Relaxed surfaces of Ni2Pa3B2N3 (I4/mmm)

Miller indices refer to the conventional cell with roughly a = 3.5 Å, c = 20.0 Å. A slab's termination, or an adsorbate's site, needn't be the most stable one. Unless it was free, the lattice is the bulk crystal's, which may come from another functional.

A (001) slab (2 B, 3 N, 2 Ni and 3 Pa atoms), relaxed in RPBE with the first 5 atoms held:
10
Lattice="3.5462 0 0 0 3.5462 0 0 0 23.2308" pbc="T T F"
N 1.773 1.773 6.526
Pa 0 0 6.566
N 0 0 8.843
Pa 1.773 1.773 9.092
B 0 0 10.353
Ni 1.773 0 11.537
Ni 0 1.773 11.537
B 1.773 1.773 12.726
Pa 0 0 13.897
N 1.773 1.773 14.258

A (001) slab with H added as an adsorbate (4 B, 1 H, 6 N, 4 Ni and 6 Pa atoms), relaxed in RPBE with the first 12 atoms held:
21
Lattice="3.5462 3.5462 0 -3.5462 3.5462 0 0 0 23.2308" pbc="T T F"
N -1.773 1.773 6.473
N 1.773 1.773 6.473
Pa 0 0 6.834
Pa 0 3.546 6.834
B -1.773 1.773 8.005
B 1.773 1.773 8.005
Ni 0 1.773 9.194
Ni -1.773 3.546 9.194
Ni 1.773 3.546 9.194
Ni 0 5.319 9.194
B 0 0 10.377
B 0 3.546 10.377
Pa -1.772 1.773 11.595
Pa 1.772 1.773 11.595
N 0 0.006 11.902
N 0 3.54 11.902
N -1.628 1.773 14.04
N 1.628 1.773 14.04
Pa 0 3.601 14.194
Pa 0 7.037 14.194
H 0 5.319 15.782

A (001) slab with CO added as an adsorbate (4 B, 1 C, 6 N, 4 Ni, 1 O and 6 Pa atoms), relaxed in RPBE with the first 12 atoms held:
22
Lattice="3.5462 3.5462 0 -3.5462 3.5462 0 0 0 23.2308" pbc="T T F"
N -1.773 1.773 6.473
N 1.773 1.773 6.473
Pa 0 0 6.834
Pa 0 3.546 6.834
B -1.773 1.773 8.005
B 1.773 1.773 8.005
Ni 0 1.773 9.194
Ni -1.773 3.546 9.194
Ni 1.773 3.546 9.194
Ni 0 5.319 9.194
B 0 0 10.377
B 0 3.546 10.377
Pa 1.774 1.775 11.604
Pa 1.772 5.314 11.551
N 0.003 0.013 11.919
N -0.005 3.535 11.913
N -1.694 1.717 13.839
N 1.72 1.833 14.075
Pa -0.042 3.582 14.286
Pa 0.007 7.053 14.254
C 1.468 5.186 15.242
O -1.719 2.872 15.846

A (001) slab (4 B, 6 N, 4 Ni and 6 Pa atoms), relaxed in RPBE with the first 12 atoms held:
20
Lattice="3.5462 3.5462 0 -3.5462 3.5462 0 0 0 23.2308" pbc="T T F"
N -1.773 1.773 6.473
N 1.773 1.773 6.473
Pa 0 0 6.834
Pa 0 3.546 6.834
B -1.773 1.773 8.005
B 1.773 1.773 8.005
Ni 0 1.773 9.194
Ni -1.773 3.546 9.194
Ni 1.773 3.546 9.194
Ni 0 5.319 9.194
B 0 0 10.377
B 0 3.546 10.377
Pa -1.773 1.773 11.611
Pa 1.773 1.773 11.611
N 0 0 11.893
N 0 3.546 11.893
Pa 0 0 14.159
N -1.773 1.773 14.188
N 1.773 1.773 14.188
Pa 0 3.546 14.159
